Relaxed structures: GaSb/In0.25Al0.75As0.5625Sb0.4375 on GaSb(001)

Each layer is strained to the substrate's lattice, and an alloy is one quasirandom cell.

Bulk In0.25Al0.75As0.5625Sb0.4375, strained in its (001) plane (12 Al, 9 As, 4 In and 7 Sb atoms), relaxed in r2SCAN+rVV10:
32
Lattice="8.6394 0 0 0 8.6394 0 0 0 11.6635" pbc="T T T"
In 4.445 0.108 0.707
Al 4.37 4.236 0.787
In 8.504 8.629 0.826
Al 8.608 4.324 0.906
As 2.191 4.368 2.136
As 6.46 4.285 2.228
Sb 2.196 8.567 2.323
As 6.429 0.027 2.427
Al 6.388 6.428 3.578
Al 6.472 2.204 3.672
Al 2.274 6.31 3.688
In 2.138 2.286 3.789
As 4.379 6.339 5.02
As 4.457 2.273 5.089
Sb 8.602 6.454 5.098
As 8.475 2.185 5.161
In 4.416 8.619 6.45
Al 4.462 4.315 6.464
Al 8.504 0.112 6.555
Al 8.49 4.214 6.568
Sb 2.188 4.282 7.899
Sb 2.097 0.051 8.03
As 6.442 4.301 7.954
As 6.529 0.033 8.063
Al 6.487 6.441 9.265
Al 6.395 2.222 9.383
Al 2.147 6.443 9.439
Al 2.288 2.217 9.563
As 4.392 2.291 10.885
Sb 8.61 2.27 10.908
Sb 4.378 6.392 10.865
Sb 8.576 6.364 10.89

A superlattice of the two layers (17 Al, 15 As, 24 Ga, 7 In and 33 Sb atoms), relaxed in r2SCAN:
96
Lattice="8.6394 0 0 0 8.6394 0 0 0 35.8406" pbc="T T T"
Ga 8.624 0.066 0.719
Ga 4.333 8.627 0.686
Ga 8.594 4.243 0.812
Ga 4.368 4.319 0.752
Sb 2.166 0.013 2.226
Sb 2.174 4.295 2.255
Sb 6.466 4.317 2.346
Sb 6.471 8.628 2.261
Ga 2.184 2.15 3.796
Ga 6.457 2.133 3.819
Ga 2.158 6.478 3.758
Ga 6.48 6.493 3.825
Sb 0.006 2.15 5.317
Sb 0.015 6.483 5.326
Sb 4.304 6.485 5.327
Sb 4.314 2.149 5.359
Ga 0.007 0 6.859
Ga 0.004 4.315 6.854
Ga 4.316 4.325 6.868
Ga 4.314 8.63 6.874
Sb 2.157 4.321 8.403
Sb 6.483 4.323 8.397
Sb 2.157 8.638 8.395
Sb 6.484 8.636 8.388
Ga 2.159 2.151 9.925
Ga 6.481 2.153 9.926
Ga 2.159 6.489 9.93
Ga 6.482 6.487 9.931
Sb 0.005 2.146 11.459
Sb 4.316 2.146 11.456
Sb 0.003 6.497 11.461
Sb 4.318 6.494 11.463
Ga 0.001 0.002 13.025
Ga 4.32 0.004 13.024
Ga 0.013 4.322 12.957
Ga 4.308 4.316 12.963
Sb 6.484 4.316 14.449
Sb 2.156 4.323 14.504
Sb 2.16 0.001 14.572
Sb 6.48 0.01 14.565
Ga 6.493 2.219 16.045
Ga 6.474 6.428 16.017
Ga 2.147 2.19 16.074
Ga 2.164 6.454 16.082
Sb 4.333 2.285 17.564
Sb 8.627 2.262 17.609
Sb 4.351 6.383 17.579
Sb 8.607 6.384 17.565
In 4.433 0.027 19.162
In 8.52 8.624 19.206
Al 4.338 4.324 19.264
Al 8.624 4.346 19.263
As 6.484 4.307 20.627
As 2.159 4.4 20.578
As 6.455 0.017 20.835
Sb 2.177 8.554 20.761
Al 6.412 6.433 22.01
Al 6.479 2.209 22.076
Al 2.249 6.319 22.148
In 2.136 2.29 22.203
As 4.383 6.341 23.439
As 4.461 2.277 23.499
As 8.474 2.188 23.584
Sb 8.595 6.456 23.563
Al 4.463 4.315 24.887
In 4.415 8.624 24.878
Al 8.501 0.122 24.994
Al 8.489 4.207 25.007
Sb 2.191 4.28 26.336
As 6.439 4.296 26.384
As 6.529 0.036 26.497
Sb 2.096 0.052 26.47
Al 6.491 6.438 27.694
Al 6.396 2.222 27.818
Al 2.145 6.44 27.881
Al 2.287 2.218 28.007
As 4.398 2.288 29.317
Sb 4.386 6.389 29.296
Sb 8.569 6.356 29.334
Sb 8.603 2.275 29.357
In 4.455 0.106 30.803
Al 4.378 4.231 30.881
In 8.486 8.627 30.932
Al 8.596 4.323 31.033
As 2.212 4.363 32.221
As 6.435 4.28 32.371
Sb 2.196 8.565 32.394
As 6.422 0.027 32.553
Al 6.354 6.433 33.717
Al 6.458 2.193 33.829
Al 2.307 6.313 33.753
In 2.164 2.276 33.866
Sb 8.638 6.427 35.128
As 8.524 2.197 35.243
As 4.341 6.424 35.183
As 4.425 2.189 35.263
